Relaxed structures from a DFT study of O on N's site in GaAl7N8 (Cm)

They can include metastable forms and reference structures, such as a clean host or a free molecule. Learned potentials proposed many of the starting structures, and made any amorphous part.

A periodic cell (Al56Ga8N63O, charge +1), relaxed in r2SCAN:
128
Lattice="-10.0192 -6.2314 0.0014 10.0192 -6.2314 -0.0014 -0.0004 -6.2314 10.7936" pbc="T T T"
N -1.883 -9.361 0.01
N 3.033 -9.349 0.001
N -6.928 -6.228 0.007
Al -4.999 -6.234 0
N -1.96 -6.235 -0.001
N 3.104 -6.231 0.003
Al 5.007 -6.232 -0.001
N 8.075 -6.221 0.003
N -1.905 -3.113 0.004
Al 0.001 -3.126 0
N 3.049 -3.117 -0.001
Al -2.522 -10.9 0.909
O 0.637 -10.851 0.937
Al 2.582 -10.906 0.907
Al -7.499 -7.795 0.914
N -4.396 -7.759 0.922
Al -2.503 -7.791 0.912
N 0.617 -7.833 0.93
Al 2.512 -7.777 0.912
N 5.622 -7.755 0.921
Al 7.51 -7.799 0.913
N -4.407 -4.704 0.924
Al -2.506 -4.672 0.909
Al 2.505 -4.678 0.91
N 5.619 -4.707 0.922
N 0.611 -4.642 0.924
N 0.62 -1.58 0.931
N -1.878 -10.901 2.686
N 3.094 -10.909 2.698
N -6.907 -7.788 2.704
Al -5.005 -7.789 2.704
N -1.899 -7.792 2.702
Al -0.004 -7.781 2.707
N 3.112 -7.782 2.702
Al 5.012 -7.785 2.703
N 8.12 -7.794 2.7
Al -5.005 -4.675 2.707
N -1.904 -4.67 2.702
Al -0.003 -4.672 2.703
N 3.112 -4.678 2.7
Al 5.007 -4.675 2.704
Al -0.006 -1.568 2.711
Al -0.006 -10.899 2.753
N 0.63 -9.347 3.547
Al -2.49 -12.467 3.598
N 0.596 -12.458 3.581
Al 2.505 -12.472 3.598
Al -7.498 -9.352 3.601
N -4.415 -9.349 3.596
Al -2.515 -9.342 3.594
Al 2.53 -9.337 3.602
N 5.596 -9.348 3.597
Al 7.502 -9.35 3.596
N -4.391 -6.231 3.562
Al -2.494 -6.23 3.601
N 0.589 -6.23 3.598
Al 2.494 -6.227 3.595
N 5.639 -6.229 3.558
N 0.623 -3.116 3.56
N -1.9 -12.462 5.395
Al 0.004 -12.463 5.402
N 3.048 -12.463 5.395
Ga 5.005 -12.463 5.399
N -6.912 -9.347 5.399
Al -5.005 -9.348 5.399
N -1.955 -9.348 5.391
Ga -0.005 -9.345 5.401
N 3.105 -9.347 5.399
Al 5.013 -9.346 5.4
N 8.06 -9.347 5.395
Ga 10.013 -9.348 5.395
N -1.905 -6.231 5.401
Al 0.001 -6.231 5.398
N 3.053 -6.231 5.394
Ga 5.007 -6.229 5.395
Al -2.504 -14.018 6.303
N 0.613 -13.989 6.32
Al 2.508 -14.026 6.302
Al -7.51 -10.902 6.3
N -4.395 -10.872 6.322
Al -2.503 -10.908 6.303
N 0.614 -10.936 6.318
Al 2.509 -10.901 6.306
N 5.621 -10.872 6.322
Al 7.513 -10.908 6.3
N -4.397 -7.822 6.322
Al -2.505 -7.786 6.302
N 0.615 -7.756 6.32
Al 2.511 -7.79 6.302
N 5.623 -7.82 6.319
N 0.613 -4.706 6.321
N -1.897 -14.021 8.1
Al 0 -14.016 8.096
N 3.109 -14.025 8.098
N -6.908 -10.901 8.097
Al -5.005 -10.903 8.097
N -1.9 -10.909 8.098
Al -0.001 -10.908 8.098
N 3.109 -10.901 8.1
Al 5.009 -10.902 8.099
N 8.122 -10.91 8.097
Al -5.009 -7.791 8.098
N -1.897 -7.782 8.1
Al 0 -7.794 8.09
N 3.11 -7.794 8.099
Al 5.013 -7.792 8.097
Al -0.005 -4.672 8.088
Al -2.49 -15.581 8.99
N 0.595 -15.59 9.006
Al 2.504 -15.579 8.981
Al -7.484 -12.462 8.986
N -4.422 -12.464 8.997
Al -2.515 -12.464 8.989
N 0.624 -12.466 8.959
Al 2.52 -12.462 8.993
N 5.602 -12.463 8.996
Al 7.498 -12.46 8.979
N -4.388 -9.347 8.96
Al -2.49 -9.348 8.993
N 0.59 -9.345 8.996
Al 2.495 -9.348 8.989
N 5.637 -9.348 8.96
N 0.632 -6.221 8.965
Ga -0.034 -6.324 10.741
Al -0.004 -15.533 10.773
Ga -0.007 -12.459 10.791
Ga -5.009 -9.343 10.79
Ga 5.001 -9.347 10.79

A periodic cell (Al56Ga8N63O, charge -1), relaxed in r2SCAN:
128
Lattice="-10.0192 -6.2314 0.0014 10.0192 -6.2314 -0.0014 -0.0004 -6.2314 10.7936" pbc="T T T"
Ga -0.135 -12.31 0.016
Al 0.028 -9.448 0.042
N -1.899 -9.349 0.008
N -6.912 -6.197 0.023
Al -4.996 -6.239 0.004
N 3.125 -6.232 0.004
N 3.053 -3.105 0.001
Ga 5.013 -3.127 0.006
Al -2.437 -10.961 0.865
Al -7.541 -7.765 0.899
N -4.386 -7.761 0.922
Al -2.487 -7.803 0.905
N 0.597 -7.794 0.904
Al 2.495 -7.796 0.897
N 5.603 -7.785 0.944
Al 7.489 -7.841 0.899
N -4.391 -4.714 0.931
Al -2.495 -4.691 0.903
Al 2.509 -4.678 0.897
N 5.644 -4.713 0.92
N 0.616 -4.63 0.915
N 0.599 -1.575 0.894
Al 2.677 -10.84 0.96
O 1.047 -10.289 1.322
N -1.874 -10.905 2.691
Al 0.036 -10.877 2.699
Al -10.011 -7.77 2.663
N -6.901 -7.789 2.696
Al -4.999 -7.796 2.696
N -1.885 -7.8 2.7
Al 0.02 -7.792 2.699
N 3.101 -7.797 2.702
Al 5.002 -7.803 2.708
N 8.127 -7.799 2.69
Al -4.953 -4.683 2.731
N -1.895 -4.675 2.702
Al 0.009 -4.663 2.692
N 3.115 -4.684 2.695
Al 5.02 -4.682 2.686
N 3.197 -10.921 2.765
N 0.627 -3.101 3.55
Al -2.48 -12.468 3.579
Al 2.523 -12.468 3.597
N 0.616 -12.449 3.581
Al -7.496 -9.351 3.588
N -4.411 -9.357 3.592
Al -2.503 -9.356 3.581
Al 2.505 -9.357 3.602
N 0.607 -9.323 3.638
N 5.626 -9.345 3.611
Al 7.525 -9.344 3.596
N -4.358 -6.253 3.569
Al -2.468 -6.245 3.598
N 0.589 -6.22 3.602
Al 2.492 -6.236 3.588
N 5.638 -6.238 3.554
N -1.899 -12.473 5.386
Al 0.011 -12.465 5.388
N 3.052 -12.47 5.404
N -6.913 -9.357 5.394
Al -5.005 -9.36 5.388
N -1.972 -9.364 5.392
Al 5.016 -9.351 5.401
N 8.071 -9.353 5.397
Ga -0.018 -9.345 5.43
N 3.111 -9.345 5.408
Ga -5.013 -6.239 5.395
N -1.9 -6.24 5.402
Al 0.009 -6.235 5.407
N 3.049 -6.24 5.392
Ga 5.004 -6.242 5.389
Ga 0.006 -3.12 5.391
Al -2.494 -14.024 6.305
N 0.612 -13.992 6.322
Al 2.504 -14.034 6.299
Al -7.517 -10.911 6.305
N -4.397 -10.886 6.315
Al -2.503 -10.924 6.3
N 0.616 -10.949 6.323
Al 2.507 -10.901 6.305
N 5.626 -10.879 6.314
Al 7.522 -10.914 6.303
N -4.403 -7.833 6.308
Al -2.51 -7.803 6.288
N 0.612 -7.759 6.332
Al 2.502 -7.796 6.314
N 5.628 -7.826 6.324
N 0.61 -4.704 6.328
N -1.89 -14.036 8.099
Al 0.014 -14.037 8.115
N 3.103 -14.034 8.087
N -6.905 -10.914 8.094
Al -5.008 -10.919 8.094
N -1.895 -10.927 8.091
Al 0.006 -10.927 8.099
N 3.105 -10.897 8.098
Al 5.001 -10.904 8.09
N 8.114 -10.927 8.096
Al -5.022 -7.808 8.082
N -1.908 -7.812 8.068
Al -0.008 -7.797 8.105
N 3.114 -7.793 8.109
Al 5.011 -7.798 8.103
Al 0.001 -4.702 8.129
Al 7.46 -12.501 8.947
N -4.373 -9.359 8.935
N 0.623 -6.268 8.927
Al -2.481 -15.597 9.003
N 0.612 -15.598 9.013
Al 2.509 -15.59 8.985
Al -7.524 -12.463 9.011
N -4.41 -12.471 8.995
Al -2.505 -12.478 8.989
N 0.639 -12.474 8.954
Al 2.537 -12.468 9
N 5.559 -12.476 8.954
Al -2.481 -9.361 8.983
N 0.585 -9.365 8.987
N 5.637 -9.355 8.957
Al 2.49 -9.346 8.996
N 7.873 -12.571 10.725
N 3.119 -15.552 10.755
N -1.956 -12.471 10.786
Ga 0.001 -12.459 10.789
Al 5.05 -12.477 10.789
N -1.909 -9.382 10.788
Ga -4.977 -9.347 10.774
Al 0.001 -9.329 10.79

A periodic cell (Al28Ga4N31O, charge +1), relaxed in HSE06:
64
Lattice="-5.0094 -6.2314 -5.3961 5.0094 -6.2314 5.3961 -5.0098 -6.2314 5.3975" pbc="T T T"
Al -5.008 -7.792 -2.691
N -4.383 -9.343 -1.834
Al -2.484 -9.348 -1.804
N -4.409 -6.223 -1.818
Al -2.502 -6.236 -1.802
Al -2.478 -3.104 -1.797
N -6.929 -12.455 0.007
N -1.942 -12.449 0.004
N -1.884 -9.357 0.009
N -6.982 -9.348 0.002
Ga -5.013 -9.341 -0.004
Al -5 -6.227 -0.001
N -1.95 -6.232 -0.003
N -1.897 -3.11 0.002
Al -7.44 -10.905 0.907
N -4.407 -10.933 0.92
Al -2.518 -10.896 0.905
O 0.634 -10.853 0.93
N -4.391 -7.757 0.913
Al -2.495 -7.789 0.907
N 0.619 -7.827 0.924
Al -2.493 -4.668 0.904
N 0.62 -4.643 0.922
N 0.621 -1.574 0.923
N -6.902 -14.018 2.704
Al -5.002 -14.017 2.7
N -1.897 -14.022 2.702
N -6.922 -10.905 2.697
Al -5.006 -10.904 2.706
N -1.881 -10.898 2.685
Al -0.005 -10.898 2.748
Al -5.002 -7.79 2.691
N -1.897 -7.79 2.701
Al 0.002 -7.781 2.703
N -1.895 -4.667 2.701
Al 0.007 -4.67 2.701
N 0.631 -9.346 3.545
N -4.412 -15.586 3.607
Al -2.506 -15.578 3.584
N -4.382 -12.46 3.559
Al -2.484 -12.462 3.595
N -4.414 -9.345 3.596
Al -2.509 -9.341 3.59
N -4.38 -6.219 3.565
Al -2.476 -6.227 3.588
N 0.594 -6.23 3.601
Al 2.496 -6.224 3.584
Ga -5.041 -6.314 5.344
Al -5.012 -15.532 5.375
Ga -5.009 -12.456 5.396
N -1.897 -12.46 5.393
Al -5 -9.355 5.399
N -1.951 -9.345 5.39
Ga -0.001 -9.345 5.395
Al 0.003 -6.232 5.397
Al -2.493 -14.005 6.304
Al -2.494 -10.907 6.299
N 0.62 -10.932 6.311
Al -2.488 -7.79 6.306
N 0.616 -7.757 6.313
Al 2.508 -7.796 6.306
N -1.892 -14.01 8.099
N -1.896 -10.906 8.097
Al 0 -10.9 8.085

A periodic cell (Al28Ga4N31O, charge -1), relaxed in HSE06:
64
Lattice="-5.0094 -6.2314 -5.3961 5.0094 -6.2314 5.3961 -5.0098 -6.2314 5.3975" pbc="T T T"
Al -5.008 -7.77 -2.734
N -4.38 -9.341 -1.869
Al -7.511 -9.351 -1.807
Al -2.487 -9.36 -1.798
N -4.407 -6.216 -1.808
Al -2.499 -6.241 -1.792
Al -2.516 -3.132 -1.8
N -6.905 -12.433 0.025
Ga -0.144 -12.324 0.009
Al 0.012 -9.466 0.048
N -6.892 -9.328 -0.04
Ga -4.958 -9.342 -0.024
N -1.918 -9.345 0.01
N -1.97 -6.239 0.01
Ga -0.016 -6.232 0.001
N -1.92 -3.146 0.004
Al -0.011 -3.094 -0.004
Al -2.436 -10.961 0.865
N -4.382 -10.934 0.925
N -4.389 -7.761 0.91
Al -2.498 -7.8 0.918
N 0.581 -7.806 0.899
Al -2.52 -4.683 0.911
N 0.602 -4.634 0.906
N 0.589 -1.566 0.892
Al -7.335 -10.847 0.96
O 1.046 -10.304 1.321
N -6.917 -14.027 2.713
Al -5.016 -14.039 2.744
N -1.902 -14.03 2.689
Al -4.957 -10.918 2.718
N -1.887 -10.899 2.699
Al 0.028 -10.876 2.704
Al -5.019 -7.808 2.689
N -1.908 -7.796 2.716
Al -0.011 -7.8 2.694
N -1.913 -4.676 2.701
Al -0.016 -4.669 2.682
N -6.832 -10.93 2.767
N -4.394 -6.282 3.528
N -4.404 -15.602 3.63
N -4.364 -12.478 3.571
Al -2.471 -12.471 3.593
N -4.41 -9.352 3.598
Al -2.513 -9.347 3.597
N 0.587 -9.322 3.648
Al 2.442 -6.273 3.551
Al -2.512 -6.233 3.617
N 0.544 -6.23 3.565
N 2.852 -6.347 5.332
N -1.91 -12.468 5.4
Al -0.002 -12.464 5.402
Ga -0.047 -9.354 5.445
N -1.992 -9.338 5.411
Al 0.05 -6.247 5.402
Al -2.529 -14.047 6.282
Al -2.515 -10.911 6.305
N 0.594 -10.947 6.341
Al -2.534 -7.757 6.306
Al 2.457 -7.845 6.297
N 0.565 -7.786 6.367
N -1.919 -14.052 8.069
N -1.913 -10.929 8.103
Al -0.004 -10.941 8.139

A periodic cell (Al28Ga4N31O, charge -3), relaxed in HSE06:
64
Lattice="-5.0094 -6.2314 -5.3961 5.0094 -6.2314 5.3961 -5.0098 -6.2314 5.3975" pbc="T T T"
Al -4.958 -7.789 -2.718
N -4.374 -9.36 -1.814
Al -2.486 -9.366 -1.799
Al -7.498 -9.345 -1.842
N -4.401 -6.228 -1.792
Al -2.495 -6.25 -1.784
Al -2.525 -3.14 -1.82
N -6.917 -9.321 -0.067
N -6.792 -12.453 0.01
Ga -4.986 -9.31 0.017
N -1.913 -9.345 0.009
N -1.965 -6.262 0.017
Ga -0.012 -6.213 -0.004
N -1.994 -3.206 -0.015
Al -0.062 -2.913 -0.032
N 0.578 -7.831 0.849
Al -2.461 -10.953 0.872
Al -7.295 -10.887 0.913
Al -2.537 -7.808 0.929
Al -2.539 -4.711 0.909
N 0.583 -4.595 0.851
N -4.464 -10.836 0.994
N -4.424 -7.74 0.962
N 0.85 -1.71 1.064
O 1.006 -10.465 1.152
N -1.876 -14.023 2.65
Al 0.014 -10.957 2.596
Al -0.018 -7.828 2.638
Al -0.007 -4.639 2.629
Al -4.981 -14.053 2.739
Al -4.975 -10.891 2.747
N -1.895 -10.902 2.699
N -1.897 -7.824 2.693
N -1.885 -4.645 2.671
N -6.85 -14.028 2.77
N -6.861 -10.938 2.754
Al -5.051 -7.747 2.845
N 0.479 -6.236 3.414
N 0.591 -9.372 3.544
Al 2.392 -6.272 3.521
N -4.243 -6.195 3.475
N -4.39 -15.615 3.621
N -4.36 -12.478 3.56
Al -2.47 -12.47 3.562
N -4.386 -9.352 3.606
Al -2.511 -9.355 3.597
Al -2.406 -6.225 3.612
Ga 4.743 -6.501 5.319
N 2.204 -6.227 5.319
Al -4.999 -15.684 5.407
N -1.922 -12.466 5.379
Al -0.012 -12.475 5.412
N -1.918 -9.367 5.375
Ga 0.004 -9.391 5.379
Al 0.272 -6.228 5.385
Al -2.54 -14.044 6.248
Al 2.498 -7.807 6.205
N 0.584 -10.966 6.319
Al -2.538 -10.884 6.272
Al -2.365 -7.785 6.323
N 0.55 -7.877 6.379
N -1.965 -14.053 8.027
N -1.906 -10.931 8.08
Al 0.019 -10.942 8.12

A periodic cell (Al28Ga4N31O, charge -2, net moment 1 μB), relaxed in HSE06:
64
Lattice="-5.0094 -6.2314 -5.3961 5.0094 -6.2314 5.3961 -5.0098 -6.2314 5.3975" pbc="T T T"
Al -5.005 -7.726 -2.765
N -4.384 -9.333 -1.881
Al -2.496 -9.353 -1.797
Al -7.495 -9.339 -1.817
N -4.388 -6.231 -1.758
Al -2.498 -6.242 -1.781
N -6.872 -9.321 -0.052
N -6.895 -12.437 0.023
Ga -4.945 -9.325 -0.034
N -1.944 -9.327 0.014
Al -5.009 -6.232 0.029
N -1.967 -6.232 0.02
Ga -0.016 -6.241 0
N -1.931 -3.145 0
Al -0.013 -3.102 -0.004
Ga -0.181 -12.245 0.114
N -4.4 -10.929 0.92
Al -2.45 -10.948 0.881
N -4.393 -7.76 0.933
Al -2.502 -7.791 0.93
N 0.575 -7.812 0.885
Al -2.531 -4.68 0.922
N 0.602 -4.646 0.901
N 0.621 -1.615 0.884
Al -7.306 -10.844 0.951
O 1.101 -10.258 1.301
Al 0.007 -10.97 2.6
N -6.908 -14.023 2.715
Al -5.008 -14.035 2.724
N -1.903 -14.014 2.683
Al -4.948 -10.914 2.721
N -1.936 -10.883 2.722
Al -5.021 -7.801 2.713
N -1.9 -7.8 2.721
Al -0.006 -7.826 2.683
N -1.907 -4.676 2.704
Al -0.012 -4.667 2.676
N -6.821 -10.938 2.766
N -4.376 -6.295 3.547
N -4.375 -15.567 3.597
N -4.37 -12.479 3.566
Al -2.478 -12.462 3.595
N -4.417 -9.352 3.602
N 0.574 -9.365 3.62
Al 2.473 -9.382 3.585
Al -2.519 -9.341 3.611
Al 2.446 -6.269 3.553
Al -2.513 -6.239 3.619
N 0.544 -6.239 3.552
N 2.825 -6.328 5.337
Al -5.002 -15.737 5.403
N -1.912 -12.473 5.405
Ga -0.036 -9.375 5.427
N -1.977 -9.343 5.415
Al 0.056 -6.245 5.389
Al -2.539 -14.059 6.281
Al -2.514 -10.911 6.302
Al -2.528 -7.766 6.305
N 0.565 -7.785 6.344
Al 2.459 -7.835 6.296
N 0.587 -10.947 6.369
N -1.927 -14.057 8.074
N -1.926 -10.925 8.102
Al -0.008 -10.943 8.205

A periodic cell (Al28Ga4N31O, net moment 1 μB), relaxed in HSE06:
64
Lattice="-5.0094 -6.2314 -5.3961 5.0094 -6.2314 5.3961 -5.0098 -6.2314 5.3975" pbc="T T T"
Al -5.006 -7.779 -2.72
N -4.378 -9.342 -1.857
Al -2.482 -9.356 -1.806
Al -7.509 -9.348 -1.812
N -4.406 -6.218 -1.816
Al -2.501 -6.236 -1.803
Al -2.489 -3.114 -1.797
N -6.918 -12.438 0.014
N -1.885 -9.362 0.004
N -6.933 -9.334 -0.022
Ga -4.987 -9.343 -0.022
Al -5 -6.232 -0.002
N -1.956 -6.24 -0.003
N -1.906 -3.13 0
Al -7.402 -10.866 0.933
N -4.395 -10.934 0.917
Al -2.485 -10.935 0.881
N -4.382 -7.764 0.901
Al -2.49 -7.801 0.907
N 0.614 -7.796 0.911
Al -2.503 -4.679 0.902
N 0.617 -4.639 0.912
N 0.609 -1.589 0.9
O 0.841 -10.542 1.136
N -6.911 -14.022 2.705
Al -5.011 -14.029 2.714
N -1.9 -14.026 2.689
N -6.876 -10.913 2.728
Al -4.983 -10.91 2.706
N -1.875 -10.902 2.683
Al 0.02 -10.875 2.737
Al -5.006 -7.807 2.676
N -1.899 -7.795 2.703
Al -0.002 -7.789 2.695
N -1.906 -4.671 2.697
Al -0.007 -4.668 2.687
N -4.382 -6.263 3.524
N -4.406 -15.591 3.615
N -4.372 -12.469 3.557
Al -2.474 -12.467 3.587
N -4.41 -9.352 3.591
Al -2.509 -9.347 3.586
N 0.618 -9.325 3.601
Al 2.46 -6.251 3.558
Al -2.491 -6.232 3.6
N 0.563 -6.228 3.577
Ga 4.909 -6.252 5.348
Al -4.992 -15.568 5.407
Ga -5.013 -12.451 5.392
N -1.897 -12.46 5.39
Ga -0.022 -9.35 5.419
Al -5.008 -9.349 5.391
N -1.969 -9.342 5.392
N 2.935 -6.296 5.354
Al 0.021 -6.24 5.394
Al -2.498 -14.017 6.287
Al -2.5 -10.907 6.297
N 0.611 -10.942 6.323
Al -2.508 -7.773 6.298
N 0.586 -7.772 6.337
Al 2.476 -7.826 6.298
N -1.902 -14.03 8.079
N -1.904 -10.921 8.096
Al -0.001 -10.922 8.111

A periodic cell (Al28Ga4N31O, charge +1), relaxed in DD-RSH-CAM:
64
Lattice="-5.0094 -6.2314 -5.3961 5.0094 -6.2314 5.3961 -5.0098 -6.2314 5.3975" pbc="T T T"
Al -5.008 -7.792 -2.692
N -4.382 -9.342 -1.836
Al -2.483 -9.348 -1.805
N -4.41 -6.221 -1.819
Al -2.502 -6.235 -1.803
Al -2.478 -3.105 -1.799
N -6.93 -12.453 0.007
N -1.942 -12.45 0.004
N -1.884 -9.357 0.009
N -6.983 -9.35 0.002
Ga -5.011 -9.341 -0.004
Al -5.001 -6.227 0
N -1.952 -6.232 -0.004
N -1.899 -3.11 0.001
Al -7.445 -10.904 0.908
N -4.405 -10.934 0.921
Al -2.517 -10.897 0.905
O 0.634 -10.852 0.93
N -4.391 -7.755 0.914
Al -2.496 -7.788 0.907
N 0.619 -7.831 0.925
Al -2.494 -4.669 0.904
N 0.62 -4.641 0.922
N 0.621 -1.575 0.923
N -6.902 -14.017 2.704
Al -5.002 -14.016 2.7
N -1.897 -14.023 2.702
N -6.922 -10.905 2.696
Al -5.005 -10.905 2.705
N -1.879 -10.898 2.685
Al -0.003 -10.897 2.743
Al -5.002 -7.79 2.691
N -1.897 -7.789 2.701
Al 0.002 -7.783 2.703
N -1.895 -4.667 2.702
Al 0.007 -4.67 2.7
N 0.631 -9.347 3.542
N -4.412 -15.586 3.608
Al -2.506 -15.578 3.585
N -4.381 -12.46 3.557
Al -2.483 -12.463 3.594
N -4.414 -9.345 3.596
Al -2.509 -9.341 3.59
N -4.379 -6.219 3.564
Al -2.477 -6.226 3.588
N 0.594 -6.23 3.601
Al 2.496 -6.224 3.584
Ga -5.038 -6.309 5.347
Al -5.012 -15.536 5.378
Ga -5.008 -12.457 5.396
N -1.899 -12.46 5.394
Al -5.001 -9.355 5.4
N -1.953 -9.344 5.39
Ga 0.001 -9.345 5.395
Al 0.003 -6.232 5.398
Al -2.494 -14.007 6.304
Al -2.495 -10.906 6.299
N 0.619 -10.934 6.313
Al -2.489 -7.79 6.306
N 0.616 -7.755 6.314
Al 2.508 -7.795 6.306
N -1.892 -14.01 8.099
N -1.896 -10.906 8.097
Al 0.001 -10.901 8.086

A periodic cell (Al28Ga4N31O, charge -1), relaxed in DD-RSH-CAM:
64
Lattice="-5.0094 -6.2314 -5.3961 5.0094 -6.2314 5.3961 -5.0098 -6.2314 5.3975" pbc="T T T"
Al -5.007 -7.772 -2.731
N -4.379 -9.343 -1.869
Al -7.51 -9.351 -1.806
Al -2.487 -9.359 -1.798
N -4.406 -6.214 -1.809
Al -2.498 -6.24 -1.792
Al -2.515 -3.13 -1.8
N -6.909 -12.431 0.026
Ga -0.146 -12.352 -0.004
N -6.896 -9.329 -0.038
Ga -4.96 -9.341 -0.022
N -1.919 -9.342 0.01
N -1.971 -6.237 0.009
Ga -0.014 -6.234 0.002
N -1.922 -3.144 0.004
Al -0.011 -3.1 -0.003
Al 0.014 -9.464 0.052
Al -2.439 -10.958 0.866
N -4.384 -10.935 0.927
N -4.389 -7.758 0.909
Al -2.498 -7.798 0.917
N 0.584 -7.806 0.904
Al -2.519 -4.682 0.911
N 0.604 -4.636 0.909
N 0.592 -1.577 0.898
Al -7.346 -10.845 0.961
O 1.04 -10.31 1.317
N -6.916 -14.026 2.714
Al -5.015 -14.038 2.741
N -1.902 -14.029 2.689
Al -4.96 -10.917 2.719
N -1.886 -10.899 2.7
Al 0.031 -10.872 2.701
Al -5.017 -7.808 2.686
N -1.907 -7.797 2.715
Al -0.011 -7.799 2.696
N -1.912 -4.674 2.701
Al -0.015 -4.67 2.683
N -6.834 -10.929 2.765
N -4.39 -6.282 3.519
N -4.403 -15.601 3.63
N -4.364 -12.476 3.569
Al -2.472 -12.471 3.592
N -4.41 -9.353 3.598
Al -2.513 -9.346 3.597
N 0.59 -9.321 3.645
Al 2.442 -6.273 3.554
Al -2.509 -6.232 3.614
N 0.545 -6.229 3.567
N 2.851 -6.343 5.334
N -1.911 -12.468 5.4
Al -0.002 -12.463 5.402
Ga -0.044 -9.353 5.443
N -1.992 -9.339 5.411
Al 0.048 -6.245 5.404
Al -2.528 -14.048 6.284
Al -2.515 -10.91 6.306
N 0.595 -10.947 6.34
Al -2.532 -7.759 6.306
Al 2.456 -7.841 6.297
N 0.566 -7.783 6.367
N -1.918 -14.05 8.07
N -1.913 -10.929 8.104
Al -0.003 -10.939 8.136

A periodic cell (Al28Ga4N31O, charge -2, net moment 1 μB), relaxed in DD-RSH-CAM:
64
Lattice="-5.0094 -6.2314 -5.3961 5.0094 -6.2314 5.3961 -5.0098 -6.2314 5.3975" pbc="T T T"
Al -5.003 -7.722 -2.766
N -4.384 -9.328 -1.881
Al -2.495 -9.351 -1.8
Al -7.498 -9.338 -1.813
N -4.384 -6.23 -1.755
Al -2.495 -6.24 -1.778
N -6.902 -12.437 0.026
N -6.874 -9.319 -0.048
Ga -4.946 -9.327 -0.034
N -1.944 -9.325 0.013
Al -5.005 -6.23 0.032
N -1.964 -6.231 0.023
Ga -0.012 -6.243 0
N -1.93 -3.145 0.005
Al -0.009 -3.108 -0.005
Ga -0.182 -12.259 0.107
N -4.396 -10.93 0.919
Al -2.446 -10.948 0.882
N -4.397 -7.761 0.933
Al -2.508 -7.79 0.928
N 0.574 -7.815 0.891
Al -2.534 -4.682 0.924
N 0.598 -4.649 0.905
N 0.619 -1.622 0.883
Al -7.318 -10.84 0.953
O 1.097 -10.26 1.3
Al 0.015 -10.97 2.597
N -6.906 -14.021 2.713
Al -5.006 -14.029 2.721
N -1.9 -14.019 2.683
Al -4.948 -10.917 2.718
N -1.932 -10.883 2.724
Al -5.02 -7.802 2.711
N -1.901 -7.799 2.719
Al -0.007 -7.827 2.687
N -1.905 -4.674 2.705
Al -0.01 -4.664 2.681
N -6.821 -10.936 2.764
N -4.377 -6.298 3.544
N -4.377 -15.562 3.595
N -4.366 -12.477 3.566
Al -2.475 -12.463 3.592
N -4.418 -9.355 3.599
N 0.579 -9.365 3.616
Al 2.476 -9.38 3.586
Al -2.519 -9.342 3.609
Al 2.443 -6.267 3.554
Al -2.515 -6.238 3.619
N 0.542 -6.238 3.555
N 2.825 -6.328 5.335
Al -4.996 -15.739 5.407
N -1.91 -12.471 5.405
Ga -0.033 -9.374 5.422
N -1.975 -9.346 5.412
Al 0.052 -6.244 5.392
Al -2.541 -14.056 6.281
Al -2.519 -10.909 6.302
Al -2.531 -7.772 6.303
N 0.563 -7.785 6.341
Al 2.455 -7.832 6.296
N 0.584 -10.944 6.374
N -1.928 -14.055 8.073
N -1.926 -10.925 8.099
Al -0.008 -10.944 8.21

A periodic cell (Al28Ga4N31O, charge -3), relaxed in DD-RSH-CAM:
64
Lattice="-5.0094 -6.2314 -5.3961 5.0094 -6.2314 5.3961 -5.0098 -6.2314 5.3975" pbc="T T T"
Al -4.956 -7.789 -2.719
N -4.373 -9.361 -1.816
Al -2.485 -9.365 -1.798
Al -7.497 -9.346 -1.84
N -4.399 -6.227 -1.794
Al -2.494 -6.249 -1.783
N -6.921 -9.322 -0.064
N -6.801 -12.45 0.012
Ga -4.988 -9.312 0.016
N -1.912 -9.344 0.01
N -1.965 -6.262 0.017
Al -5.02 -6.243 0.015
Ga -0.009 -6.214 -0.005
N -1.998 -3.207 -0.013
Al -0.061 -2.92 -0.033
Al -2.465 -10.952 0.872
Al -7.309 -10.884 0.916
Al -2.537 -7.807 0.928
N 0.579 -7.831 0.853
Al -2.541 -4.712 0.91
N 0.585 -4.597 0.855
N -4.465 -10.838 0.994
N -4.423 -7.74 0.958
N 0.848 -1.714 1.063
O 1.002 -10.459 1.156
Al 0.019 -10.95 2.596
Al -0.018 -7.825 2.639
Al -0.007 -4.641 2.63
Al -4.983 -14.054 2.738
N -1.875 -14.023 2.652
Al -4.977 -10.892 2.743
N -1.893 -10.902 2.698
N -1.896 -7.824 2.692
N -1.884 -4.645 2.671
N -6.85 -14.028 2.769
N -6.863 -10.936 2.753
Al -5.051 -7.75 2.841
N 0.48 -6.235 3.417
N 0.593 -9.368 3.545
Al 2.39 -6.271 3.524
N -4.242 -6.199 3.467
N -4.389 -15.616 3.622
N -4.36 -12.478 3.557
Al -2.47 -12.468 3.561
N -4.385 -9.355 3.604
Al -2.51 -9.356 3.595
Al 2.485 -9.369 3.578
Al -2.407 -6.225 3.609
Ga 4.762 -6.506 5.313
N 2.205 -6.227 5.321
Al -4.994 -15.682 5.411
N -1.922 -12.465 5.377
N -1.92 -9.367 5.374
Ga 0.004 -9.39 5.38
Al 0.276 -6.227 5.389
Al -2.54 -14.043 6.249
Al 2.494 -7.808 6.206
N 0.583 -10.968 6.32
Al -2.538 -10.884 6.272
Al -2.369 -7.787 6.324
N 0.55 -7.875 6.381
N -1.966 -14.051 8.026
N -1.907 -10.93 8.08
Al 0.02 -10.944 8.12
